Relaxed surfaces of Sr19O22 (P4/mmm)

Miller indices refer to the conventional cell with roughly a = 5.2 Å, c = 26.0 Å. A slab's termination, or an adsorbate's site, needn't be the most stable one. Unless it was free, the lattice is the bulk crystal's, which may come from another functional.

A (001) slab (44 O and 38 Sr atoms, net moment 4 μB), relaxed in r2SCAN with the first 48 atoms held:
82
Lattice="7.2874 0 0 0 7.2874 0 0 0 38.8054" pbc="T T F"
Sr 0 0 12.883
Sr 3.644 0 12.948
O 1.822 1.822 12.898
O 5.466 1.822 12.898
Sr 0 3.644 12.948
Sr 3.644 3.644 12.883
O 1.822 5.466 12.898
O 5.466 5.466 12.898
O 0 0 15.468
O 3.644 0 15.524
Sr 1.822 1.822 15.485
Sr 5.466 1.822 15.485
O 0 3.644 15.524
O 3.644 3.644 15.468
Sr 1.822 5.466 15.485
Sr 5.466 5.466 15.485
Sr 0 0 18.067
Sr 3.644 0 18.076
O 1.822 1.822 18.07
O 5.466 1.822 18.07
Sr 0 3.644 18.076
Sr 3.644 3.644 18.067
O 1.822 5.466 18.07
O 5.466 5.466 18.07
O 0 0 20.653
O 3.644 0 20.653
Sr 1.822 1.822 20.653
Sr 5.466 1.822 20.653
O 0 3.644 20.653
O 3.644 3.644 20.653
Sr 1.822 5.466 20.653
Sr 5.466 5.466 20.653
Sr 0 0 23.239
Sr 3.644 0 23.23
O 1.822 1.822 23.236
O 5.466 1.822 23.236
Sr 0 3.644 23.23
Sr 3.644 3.644 23.239
O 1.822 5.466 23.236
O 5.466 5.466 23.236
O 0 0 25.839
O 3.644 0 25.782
Sr 1.822 1.822 25.821
Sr 5.466 1.822 25.821
O 0 3.644 25.782
O 3.644 3.644 25.839
Sr 1.822 5.466 25.821
Sr 5.466 5.466 25.821
O 1.962 1.681 6.569
O 5.606 1.962 6.569
O 1.681 5.325 6.569
O 5.325 5.606 6.569
Sr 0 0 7.441
Sr 3.644 3.644 7.441
O 5.3 1.656 7.828
O 1.656 1.988 7.828
O 5.631 5.3 7.828
O 1.988 5.631 7.828
O 0 0 10.108
O 3.644 3.644 10.108
Sr 1.811 1.833 10.331
Sr 5.455 1.811 10.331
Sr 1.833 5.476 10.331
Sr 5.476 5.455 10.331
O 3.644 0 10.533
O 0 3.644 10.533
Sr 0 0 28.406
Sr 3.644 0 28.398
O 1.822 1.822 28.428
O 5.466 1.822 28.428
Sr 0 3.644 28.398
Sr 3.644 3.644 28.406
O 1.822 5.466 28.428
O 5.466 5.466 28.428
O 0 0 30.899
O 3.644 0 30.885
O 0 3.644 30.885
O 3.644 3.644 30.899
Sr 1.822 1.822 30.952
Sr 5.466 1.822 30.952
Sr 1.822 5.466 30.952
Sr 5.466 5.466 30.952

A (100) slab (66 O and 57 Sr atoms, net moment 6 μB), relaxed in r2SCAN with the first 41 atoms held:
123
Lattice="5.153 0 0 0 25.9063 0 0 0 28.9746" pbc="T T F"
O 2.576 0 12.853
Sr 0 0 13.545
O 0 2.501 13.545
Sr 2.576 2.586 13.545
Sr 0 5.183 13.545
O 2.576 5.198 13.545
O 0 7.768 13.545
Sr 2.576 7.785 13.545
Sr 0 10.367 13.545
O 2.576 10.37 13.545
O 0 12.953 13.545
Sr 2.576 12.953 13.545
Sr 0 15.539 13.545
O 2.576 15.536 13.545
O 0 18.139 13.545
Sr 2.576 18.121 13.545
Sr 0 20.724 13.545
O 2.576 20.709 13.545
Sr 2.576 23.32 13.545
O 0 23.405 13.545
O 2.576 0 14.237
O 0.692 0 16.122
O 4.461 0 16.122
Sr 0 2.586 16.122
O 2.576 2.868 16.122
O 0 5.198 16.122
Sr 2.576 5.248 16.122
Sr 0 7.785 16.122
O 2.576 7.824 16.122
O 0 10.37 16.122
Sr 2.576 10.376 16.122
Sr 0 12.953 16.122
O 2.576 12.953 16.122
O 0 15.536 16.122
Sr 2.576 15.53 16.122
Sr 0 18.121 16.122
O 2.576 18.082 16.122
O 0 20.709 16.122
Sr 2.576 20.659 16.122
O 2.576 23.039 16.122
Sr 0 23.32 16.122
O 2.576 0 7.3
Sr 0 0 8.216
Sr 0 5.174 8.431
Sr 2.576 7.774 8.401
Sr 0 10.364 8.411
Sr 2.576 12.953 8.405
Sr 0 15.543 8.411
Sr 2.576 18.132 8.401
Sr 0 20.732 8.431
O 0 2.521 8.514
Sr 2.576 2.596 8.52
O 2.576 5.181 8.465
O 0 7.767 8.475
O 2.576 10.366 8.464
O 0 12.953 8.471
O 2.576 15.541 8.464
O 0 18.139 8.475
O 2.576 20.725 8.465
Sr 2.576 23.31 8.52
O 0 23.386 8.514
O 2.576 0 8.746
O 0.683 0 10.884
O 4.47 0 10.884
O 0 5.204 10.943
O 2.576 7.823 10.933
O 0 10.372 10.936
O 2.576 12.953 10.934
O 0 15.534 10.936
O 2.576 18.083 10.933
O 0 20.702 10.943
Sr 0 2.577 10.974
O 2.576 2.857 10.975
Sr 2.576 5.249 10.98
Sr 0 7.787 10.959
Sr 2.576 10.374 10.956
Sr 0 12.953 10.957
Sr 2.576 15.532 10.956
Sr 0 18.12 10.959
Sr 2.576 20.658 10.98
O 2.576 23.05 10.975
Sr 0 23.329 10.974
O 2.576 0 18.12
Sr 0 0 18.718
Sr 2.576 2.63 18.681
Sr 0 5.207 18.694
O 2.576 5.236 18.72
O 0 7.785 18.729
Sr 2.576 7.808 18.688
Sr 0 10.378 18.697
O 2.576 10.381 18.728
O 0 12.953 18.728
Sr 2.576 12.953 18.698
Sr 0 15.528 18.697
O 2.576 15.525 18.728
O 0 18.121 18.729
Sr 2.576 18.099 18.688
Sr 0 20.699 18.694
O 2.576 20.671 18.72
Sr 2.576 23.277 18.681
O 0 2.499 18.77
O 0 23.408 18.77
O 2.576 0 19.506
O 2.576 2.96 21.129
O 2.576 22.946 21.129
O 0 5.244 21.182
Sr 2.576 5.316 21.243
Sr 0 7.825 21.243
O 2.576 7.857 21.189
O 0 10.386 21.188
O 2.576 12.953 21.193
O 0 15.521 21.188
O 2.576 18.049 21.189
Sr 0 18.082 21.243
Sr 2.576 20.59 21.243
O 0 20.662 21.182
Sr 0 2.694 21.284
Sr 2.576 10.394 21.252
Sr 0 12.953 21.25
Sr 2.576 15.512 21.252
Sr 0 23.212 21.284
O 0.663 0 21.466
O 4.49 0 21.466

A (201) slab (110 O and 95 Sr atoms, net moment 10 μB), relaxed in r2SCAN with the first 77 atoms held:
205
Lattice="5.153 0 0 0 52.0683 0 0 0 28.652" pbc="T T F"
O 0 9.554 11.979
Sr 2.576 9.56 11.98
Sr 0 35.586 11.979
O 2.576 35.589 11.979
Sr 0 12.125 12.235
O 2.576 12.125 12.235
O 0 38.159 12.235
Sr 2.576 38.159 12.235
O 0 14.695 12.49
Sr 2.576 14.689 12.49
Sr 0 40.732 12.49
O 2.576 40.729 12.49
O 2.576 17.229 12.742
Sr 0 17.267 12.746
O 0 43.319 12.748
Sr 2.576 43.301 12.746
O 2.576 51.117 12.828
O 0 19.842 13.002
Sr 2.576 19.792 12.997
Sr 0 45.891 13.004
O 2.576 45.876 13.002
O 2.576 22.161 13.233
Sr 0 22.441 13.261
Sr 2.576 48.475 13.261
O 0 48.56 13.269
O 0.692 25.014 13.516
O 4.461 25.014 13.516
Sr 0 51.048 13.516
O 0 1.469 13.764
Sr 2.576 1.554 13.772
Sr 0 27.588 13.772
O 2.576 27.868 13.8
Sr 0 4.137 14.029
O 2.576 4.152 14.031
O 0 30.186 14.031
Sr 2.576 30.236 14.036
O 2.576 50.98 14.205
O 0 6.71 14.285
Sr 2.576 6.727 14.287
Sr 0 32.761 14.287
O 2.576 32.8 14.291
Sr 0 9.296 14.542
O 2.576 9.299 14.543
O 0 35.334 14.543
Sr 2.576 35.339 14.543
O 0 11.87 14.798
Sr 2.576 11.87 14.798
Sr 0 37.904 14.798
O 2.576 37.904 14.798
Sr 0 14.443 15.054
O 2.576 14.44 15.054
O 0 40.474 15.054
Sr 2.576 40.468 15.053
O 0 17.03 15.312
Sr 2.576 17.012 15.31
Sr 0 43.046 15.31
O 2.576 43.008 15.306
O 2.576 24.828 15.391
Sr 0 19.602 15.567
O 2.576 19.587 15.566
O 0 45.621 15.566
Sr 2.576 45.572 15.561
Sr 2.576 22.186 15.824
O 0 22.271 15.833
O 2.576 47.94 15.796
Sr 0 48.22 15.824
Sr 0 24.759 16.08
O 0.692 50.793 16.08
O 4.461 50.793 16.08
Sr 0 1.299 16.336
O 0 27.248 16.328
Sr 2.576 27.333 16.336
O 2.576 1.579 16.364
O 0 3.897 16.595
Sr 2.576 3.947 16.6
Sr 0 29.916 16.593
O 2.576 29.931 16.595
O 2.576 52.003 7.326
O 0.636 25.669 8.148
O 4.517 25.669 8.148
Sr 0 51.911 8.107
Sr 2.576 49.519 8.411
O 0 49.552 8.355
Sr 2.576 2.28 8.727
Sr 0 28.346 8.659
O 0 2.24 8.771
O 2.576 28.485 8.812
O 2.576 51.886 8.803
Sr 0 4.765 8.95
O 2.576 4.794 8.991
O 0 30.773 9.022
Sr 2.576 30.838 8.984
Sr 2.576 7.302 9.174
Sr 0 33.32 9.205
O 0 7.308 9.256
O 2.576 33.35 9.265
Sr 0 9.839 9.448
Sr 2.576 35.868 9.448
O 2.576 9.854 9.502
O 0 35.85 9.512
Sr 2.576 12.393 9.701
Sr 0 38.409 9.705
O 0 12.399 9.767
O 2.576 38.391 9.762
Sr 0 14.952 9.962
O 2.576 14.952 10.013
O 2.576 25.142 10.015
O 0 40.93 10.02
Sr 2.576 40.952 9.954
Sr 2.576 17.511 10.202
Sr 0 43.498 10.211
O 0 17.519 10.279
O 2.576 43.433 10.267
Sr 0 20.078 10.475
O 2.576 20.062 10.508
Sr 2.576 45.97 10.47
O 2.576 48.356 10.519
O 0 45.978 10.553
Sr 0 48.564 10.571
Sr 2.576 22.588 10.794
O 0 22.669 10.828
Sr 0 25.136 10.787
O 0.667 51.332 10.88
O 4.486 51.332 10.88
O 0 27.71 11.089
Sr 0 1.886 11.206
O 2.576 2.143 11.244
Sr 2.576 27.76 11.196
O 2.576 25.126 11.428
O 0 4.465 11.46
Sr 2.576 4.512 11.498
Sr 0 30.435 11.499
O 2.576 30.477 11.46
Sr 0 7.015 11.731
O 2.576 7.053 11.711
O 0 33.011 11.707
Sr 2.576 33.034 11.746
Sr 0 6.465 16.842
O 2.576 24.685 16.782
Sr 2.576 32.513 16.836
O 2.576 6.497 16.884
O 0 32.493 16.873
O 0 9.024 17.13
Sr 2.576 9.026 17.102
Sr 0 35.076 17.102
O 2.576 35.073 17.133
Sr 0 11.578 17.35
O 2.576 11.579 17.379
O 0 37.636 17.39
Sr 2.576 37.637 17.357
Sr 2.576 14.135 17.598
O 0 14.156 17.64
Sr 0 40.196 17.607
O 2.576 40.194 17.643
Sr 0 16.716 17.854
O 2.576 16.682 17.876
O 0 42.784 17.9
Sr 2.576 42.754 17.854
Sr 0 45.343 18.084
O 2.576 45.32 18.141
O 2.576 21.701 18.192
Sr 2.576 19.315 18.272
O 0 19.386 18.334
O 2.576 50.62 18.316
Sr 0 21.983 18.365
Sr 2.576 47.999 18.413
O 0 48.081 18.53
Sr 0 50.665 18.669
O 0 1.055 18.771
Sr 2.576 1.143 18.799
O 0.671 24.548 18.775
O 4.482 24.548 18.775
O 2.576 27.458 18.797
Sr 0 27.167 18.911
Sr 0 3.654 19.114
O 2.576 3.65 19.097
O 0 29.722 19.066
Sr 2.576 29.785 19.129
O 0 6.194 19.322
O 2.576 32.317 19.328
Sr 2.576 6.207 19.4
Sr 0 32.281 19.381
O 2.576 8.749 19.589
Sr 0 8.75 19.638
O 0 34.833 19.582
Sr 2.576 34.836 19.645
O 2.576 50.67 19.747
O 0 11.298 19.828
O 2.576 37.384 19.841
Sr 2.576 11.287 19.894
Sr 0 37.379 19.897
Sr 0 13.817 20.133
O 2.576 13.794 20.081
O 0 39.94 20.088
Sr 2.576 39.922 20.151
O 0 16.37 20.334
O 2.576 42.446 20.336
Sr 2.576 16.305 20.395
Sr 0 42.466 20.39
O 0 45.045 20.575
Sr 2.576 44.968 20.615
Sr 0 18.732 20.73
O 2.576 18.67 20.659
O 2.576 47.342 20.805
Sr 0 47.421 20.913

A (201) slab (110 O and 95 Sr atoms, net moment 10 μB), relaxed in r2SCAN with the first 97 atoms held:
205
Lattice="5.153 0 0 0 52.0683 0 0 0 30.0141" pbc="T T F"
O 2.576 22.671 12.031
Sr 0 22.951 12.059
Sr 2.576 48.985 12.059
O 0 49.07 12.067
O 0.692 25.524 12.315
O 4.461 25.524 12.315
Sr 0 51.558 12.315
O 0 1.979 12.562
Sr 2.576 2.064 12.571
Sr 0 28.098 12.571
O 2.576 28.378 12.599
Sr 0 4.647 12.828
O 2.576 4.662 12.829
O 0 30.696 12.829
Sr 2.576 30.746 12.834
O 2.576 51.49 13.004
O 0 7.22 13.083
Sr 2.576 7.237 13.085
Sr 0 33.271 13.085
O 2.576 33.31 13.089
Sr 0 9.806 13.341
O 2.576 9.809 13.341
O 0 35.844 13.341
Sr 2.576 35.849 13.342
O 0 12.38 13.597
Sr 2.576 12.38 13.597
Sr 0 38.414 13.597
O 2.576 38.414 13.597
O 2.576 14.95 13.852
Sr 0 14.953 13.853
O 0 40.984 13.852
Sr 2.576 40.978 13.852
O 0 17.54 14.11
Sr 2.576 17.522 14.108
O 2.576 43.518 14.104
Sr 0 43.556 14.108
O 2.576 25.338 14.19
Sr 0 20.112 14.366
O 2.576 20.097 14.364
O 0 46.131 14.364
Sr 2.576 46.082 14.359
Sr 2.576 22.696 14.623
O 0 22.781 14.631
O 2.576 48.45 14.595
Sr 0 48.73 14.623
Sr 0 25.269 14.879
O 0.692 51.303 14.879
O 4.461 51.303 14.879
Sr 0 1.809 15.135
O 0 27.758 15.126
Sr 2.576 27.843 15.135
O 2.576 2.089 15.162
O 0 4.407 15.393
Sr 2.576 4.457 15.398
Sr 0 30.426 15.391
O 2.576 30.441 15.393
Sr 0 6.982 15.649
O 2.576 25.201 15.567
O 0 32.999 15.647
Sr 2.576 33.016 15.649
O 2.576 7.021 15.653
O 0 9.554 15.905
Sr 2.576 9.56 15.905
Sr 0 35.586 15.905
O 2.576 35.589 15.905
Sr 0 12.125 16.16
O 2.576 12.125 16.16
O 0 38.159 16.16
Sr 2.576 38.159 16.16
O 0 14.695 16.416
Sr 2.576 14.689 16.416
Sr 0 40.732 16.416
O 2.576 40.729 16.416
O 2.576 17.229 16.668
Sr 0 17.267 16.672
O 0 43.319 16.674
Sr 2.576 43.301 16.672
O 2.576 51.117 16.754
O 0 19.842 16.928
Sr 2.576 19.792 16.923
Sr 0 45.891 16.93
O 2.576 45.876 16.928
O 2.576 22.161 17.159
Sr 0 22.441 17.186
Sr 2.576 48.475 17.186
O 0 48.56 17.195
O 0.692 25.014 17.442
O 4.461 25.014 17.442
Sr 0 51.048 17.442
O 0 1.469 17.69
Sr 2.576 1.554 17.698
Sr 0 27.588 17.698
O 2.576 27.868 17.726
Sr 0 4.137 17.955
O 2.576 4.152 17.957
O 0 30.186 17.957
Sr 2.576 30.236 17.962
Sr 0 5.568 7.642
O 2.576 5.624 7.731
Sr 2.576 7.987 7.991
O 0 7.918 8.054
Sr 0 10.469 8.26
O 2.576 10.489 8.316
Sr 2.576 12.995 8.501
O 0 12.979 8.568
O 2.576 25.909 8.722
Sr 0 15.535 8.754
O 2.576 15.528 8.808
Sr 2.576 18.089 8.993
O 0 18.083 9.07
O 2.576 20.641 9.309
Sr 0 20.657 9.276
Sr 2.576 23.211 9.619
O 0 23.271 9.627
Sr 0 25.803 9.645
O 0.639 51.928 9.552
O 4.514 51.928 9.552
Sr 0 2.424 10.055
O 0 4.925 10.062
Sr 2.576 4.996 10.112
O 0 28.291 10.123
Sr 2.576 28.349 10.116
O 2.576 2.61 10.196
O 2.576 25.753 10.167
Sr 0 30.927 10.308
O 2.576 30.938 10.336
Sr 0 7.566 10.536
O 2.576 7.599 10.52
Sr 2.576 33.519 10.544
O 0 33.504 10.613
O 0 10.116 10.758
Sr 2.576 10.14 10.795
Sr 0 36.09 10.815
O 2.576 36.09 10.86
Sr 0 12.695 11.043
O 2.576 12.688 11.021
O 0 38.663 11.124
Sr 2.576 38.666 11.064
O 0 15.24 11.268
Sr 2.576 15.245 11.289
Sr 0 41.241 11.326
O 2.576 41.238 11.374
Sr 0 17.805 11.541
O 2.576 17.764 11.514
O 0 43.824 11.64
Sr 2.576 43.817 11.565
O 2.576 51.6 11.592
Sr 2.576 20.31 11.806
O 0 20.357 11.777
Sr 0 46.407 11.831
O 2.576 46.397 11.863
O 2.576 32.824 18.127
O 2.576 50.978 18.144
O 0 6.702 18.236
Sr 2.576 6.722 18.199
Sr 0 32.765 18.187
Sr 2.576 35.338 18.434
O 0 35.353 18.378
Sr 0 9.277 18.463
O 2.576 9.275 18.49
O 2.576 37.918 18.636
O 0 11.827 18.743
Sr 2.576 11.832 18.717
Sr 0 37.898 18.686
O 0 40.479 18.887
Sr 2.576 40.454 18.943
Sr 0 14.383 18.967
O 2.576 14.374 18.996
O 2.576 42.998 19.142
Sr 2.576 16.93 19.214
Sr 0 43.02 19.193
O 0 16.94 19.255
Sr 2.576 45.525 19.445
O 0 45.602 19.395
Sr 0 19.507 19.46
O 2.576 19.458 19.515
O 2.576 24.574 19.535
O 2.576 47.876 19.578
Sr 0 48.135 19.739
O 0 22.073 19.922
Sr 2.576 22.081 19.851
O 0 26.921 20.029
Sr 2.576 26.963 19.98
Sr 0 24.617 20.051
O 0.667 50.773 20.13
O 4.486 50.773 20.13
O 2.576 1.658 20.16
Sr 0 1.371 20.267
O 0 3.921 20.427
Sr 2.576 3.986 20.493
Sr 0 6.479 20.745
O 2.576 6.515 20.69
O 0 9.022 20.942
Sr 2.576 9.026 21.006
O 2.576 24.572 21.005
O 2.576 11.561 21.199
Sr 0 11.56 21.257
O 0 14.097 21.446
Sr 2.576 14.084 21.511
O 2.576 16.58 21.699
Sr 0 16.609 21.751
O 0 19.147 21.964
Sr 2.576 19.071 22.005
O 2.576 21.417 22.259
Sr 0 21.502 22.34

A (101) slab (66 O and 57 Sr atoms, net moment 6 μB), relaxed in r2SCAN with the first 53 atoms held:
123
Lattice="5.153 0 0 0 26.4139 0 0 0 30.5618" pbc="T T F"
O 0 11.699 12.249
Sr 2.576 11.699 12.249
O 0.692 24.906 12.249
O 4.461 24.906 12.249
Sr 0 1.029 12.754
O 2.576 1.305 12.809
Sr 0 14.235 12.754
O 2.576 14.232 12.753
O 0 3.59 13.263
Sr 2.576 3.639 13.273
O 0 16.785 13.261
Sr 2.576 16.767 13.258
Sr 0 6.128 13.768
O 2.576 6.166 13.776
Sr 0 19.32 13.765
O 2.576 19.305 13.762
O 2.576 24.538 14.097
O 0 8.663 14.272
Sr 2.576 8.669 14.274
Sr 2.576 21.867 14.272
O 0 21.95 14.288
Sr 0 11.196 14.776
O 2.576 11.196 14.776
Sr 0 24.403 14.776
O 0 0.442 15.264
Sr 2.576 0.526 15.281
O 0 13.73 15.28
Sr 2.576 13.724 15.279
O 2.576 24.268 15.455
Sr 0 3.073 15.787
O 2.576 3.087 15.79
O 2.576 16.227 15.777
Sr 0 16.265 15.785
O 0 5.608 16.292
Sr 2.576 5.625 16.295
O 0 18.803 16.289
Sr 2.576 18.754 16.28
O 2.576 21.088 16.744
Sr 0 8.158 16.799
O 2.576 8.16 16.799
Sr 0 21.364 16.799
O 0 10.694 17.303
Sr 2.576 10.694 17.303
O 0.692 23.901 17.303
O 4.461 23.901 17.303
Sr 0 0.023 17.808
Sr 0 13.23 17.808
O 2.576 13.227 17.807
O 2.576 0.299 17.863
O 0 2.585 18.317
Sr 2.576 2.634 18.327
O 0 15.78 18.315
Sr 2.576 15.762 18.312
Sr 0 2.325 7.758
O 2.576 2.395 7.866
Sr 2.576 18.09 8.182
O 0 4.651 8.328
Sr 2.576 4.733 8.294
O 0 18.111 8.288
O 2.576 25.449 8.664
Sr 0 7.188 8.768
O 2.576 7.201 8.822
Sr 0 20.446 8.816
O 2.576 20.387 8.809
Sr 2.576 9.684 9.249
O 0 9.654 9.315
Sr 2.576 22.841 9.415
O 0 22.938 9.424
Sr 0 12.174 9.75
Sr 0 25.333 9.7
O 2.576 12.159 9.804
O 0 1.475 10.081
O 2.576 25.353 10.097
Sr 2.576 1.523 10.194
O 0 14.609 10.327
Sr 2.576 14.634 10.262
Sr 0 17.186 10.55
O 2.576 17.173 10.5
O 2.576 4.145 10.728
Sr 0 4.108 10.781
O 0 6.637 11.222
O 0 19.801 11.248
Sr 2.576 6.659 11.264
Sr 2.576 19.73 11.269
O 2.576 9.185 11.726
O 2.576 22.068 11.723
Sr 0 9.178 11.761
Sr 0 22.354 11.817
Sr 0 5.106 18.809
O 2.576 5.14 18.845
Sr 0 18.347 18.777
O 2.576 18.295 18.825
O 0 7.643 19.345
Sr 2.576 7.635 19.31
Sr 2.576 20.964 19.335
O 2.576 23.593 19.355
O 0 20.992 19.451
Sr 0 10.174 19.81
O 2.576 10.153 19.831
Sr 0 23.522 19.987
O 0 25.967 20.205
Sr 2.576 26.043 20.247
O 0 12.751 20.531
Sr 2.576 12.763 20.5
O 2.576 15.3 20.721
Sr 0 2.081 20.804
O 2.576 2.092 20.775
Sr 0 15.326 20.775
O 2.576 23.422 20.757
O 0 4.59 21.243
O 0 17.793 21.22
Sr 2.576 4.581 21.329
Sr 2.576 17.731 21.26
O 2.576 7.059 21.746
O 2.576 20.052 21.659
Sr 0 7.071 21.798
Sr 0 20.17 21.816
O 0 9.59 22.249
Sr 2.576 9.53 22.293
O 0.636 22.785 22.583
O 4.517 22.785 22.583
O 2.576 11.872 22.78
Sr 0 11.896 22.868

A (101) slab (66 O and 57 Sr atoms, net moment 6 μB), relaxed in r2SCAN with the first 49 atoms held:
123
Lattice="5.153 0 0 0 26.4139 0 0 0 30.058" pbc="T T F"
O 0 11.699 12.25
Sr 2.576 11.699 12.25
O 0.692 24.906 12.25
O 4.461 24.906 12.25
Sr 0 1.029 12.755
O 2.576 1.305 12.81
Sr 0 14.235 12.755
O 2.576 14.232 12.754
O 0 3.59 13.264
Sr 2.576 3.639 13.274
O 0 16.785 13.262
Sr 2.576 16.767 13.258
Sr 0 6.128 13.769
O 2.576 6.166 13.776
Sr 0 19.32 13.766
O 2.576 19.305 13.763
O 2.576 24.538 14.098
O 0 8.663 14.273
Sr 2.576 8.669 14.274
Sr 2.576 21.867 14.272
O 0 21.95 14.289
Sr 0 11.196 14.777
O 2.576 11.196 14.777
Sr 0 24.403 14.777
O 0 0.442 15.265
Sr 2.576 0.526 15.282
O 0 13.73 15.281
Sr 2.576 13.724 15.28
O 2.576 24.268 15.456
Sr 0 3.073 15.788
O 2.576 3.087 15.791
O 2.576 16.227 15.778
Sr 0 16.265 15.785
O 0 5.608 16.292
Sr 2.576 5.625 16.296
O 0 18.803 16.29
Sr 2.576 18.754 16.28
O 2.576 21.088 16.745
Sr 0 8.158 16.8
O 2.576 8.16 16.8
Sr 0 21.364 16.799
O 0 10.694 17.304
Sr 2.576 10.694 17.304
O 0.692 23.901 17.304
O 4.461 23.901 17.304
Sr 0 0.023 17.809
Sr 0 13.23 17.808
O 2.576 13.227 17.808
O 2.576 0.299 17.863
Sr 0 15.554 7.692
Sr 0 2.3 7.762
O 2.576 15.572 7.77
O 2.576 2.37 7.872
O 0 4.628 8.33
Sr 2.576 4.708 8.296
O 0 17.86 8.318
Sr 2.576 17.916 8.264
O 2.576 25.419 8.65
Sr 0 7.162 8.767
O 2.576 7.175 8.821
Sr 0 20.376 8.797
O 2.576 20.385 8.819
O 0 9.633 9.319
Sr 2.576 9.656 9.252
Sr 2.576 22.811 9.38
O 0 22.874 9.402
Sr 0 25.298 9.694
Sr 0 12.107 9.77
O 2.576 12.095 9.826
O 0 14.683 10.019
Sr 2.576 14.665 10.049
O 0 1.442 10.082
O 2.576 25.319 10.085
Sr 2.576 1.492 10.198
O 2.576 4.131 10.73
O 2.576 17.243 10.719
Sr 0 4.091 10.782
Sr 0 17.262 10.752
O 0 6.624 11.221
O 0 19.788 11.228
Sr 2.576 6.643 11.265
Sr 2.576 19.754 11.269
O 2.576 9.165 11.733
O 2.576 22.091 11.729
Sr 0 9.155 11.769
Sr 0 22.366 11.808
O 0 2.586 18.324
Sr 2.576 2.639 18.299
O 0 15.786 18.325
Sr 2.576 15.774 18.279
Sr 0 5.111 18.804
Sr 0 18.327 18.786
O 2.576 18.278 18.821
O 2.576 5.157 18.851
O 0 7.633 19.324
Sr 2.576 7.658 19.311
Sr 2.576 20.942 19.341
O 2.576 23.575 19.361
O 0 20.98 19.452
O 2.576 10.229 20.033
Sr 0 10.254 20.002
Sr 0 23.511 19.987
O 0 12.822 20.224
O 0 25.949 20.198
Sr 2.576 26.039 20.238
Sr 2.576 12.801 20.284
O 2.576 15.239 20.726
Sr 0 2.064 20.794
O 2.576 2.085 20.758
Sr 0 15.264 20.789
O 2.576 23.413 20.762
O 0 4.536 21.23
O 0 17.772 21.223
Sr 2.576 4.552 21.309
Sr 2.576 17.699 21.256
O 2.576 20.022 21.655
Sr 0 7.011 21.784
O 2.576 7.072 21.756
Sr 0 20.145 21.818
O 0 9.354 22.274
Sr 2.576 9.375 22.371
O 0.635 22.773 22.582
O 4.518 22.773 22.582
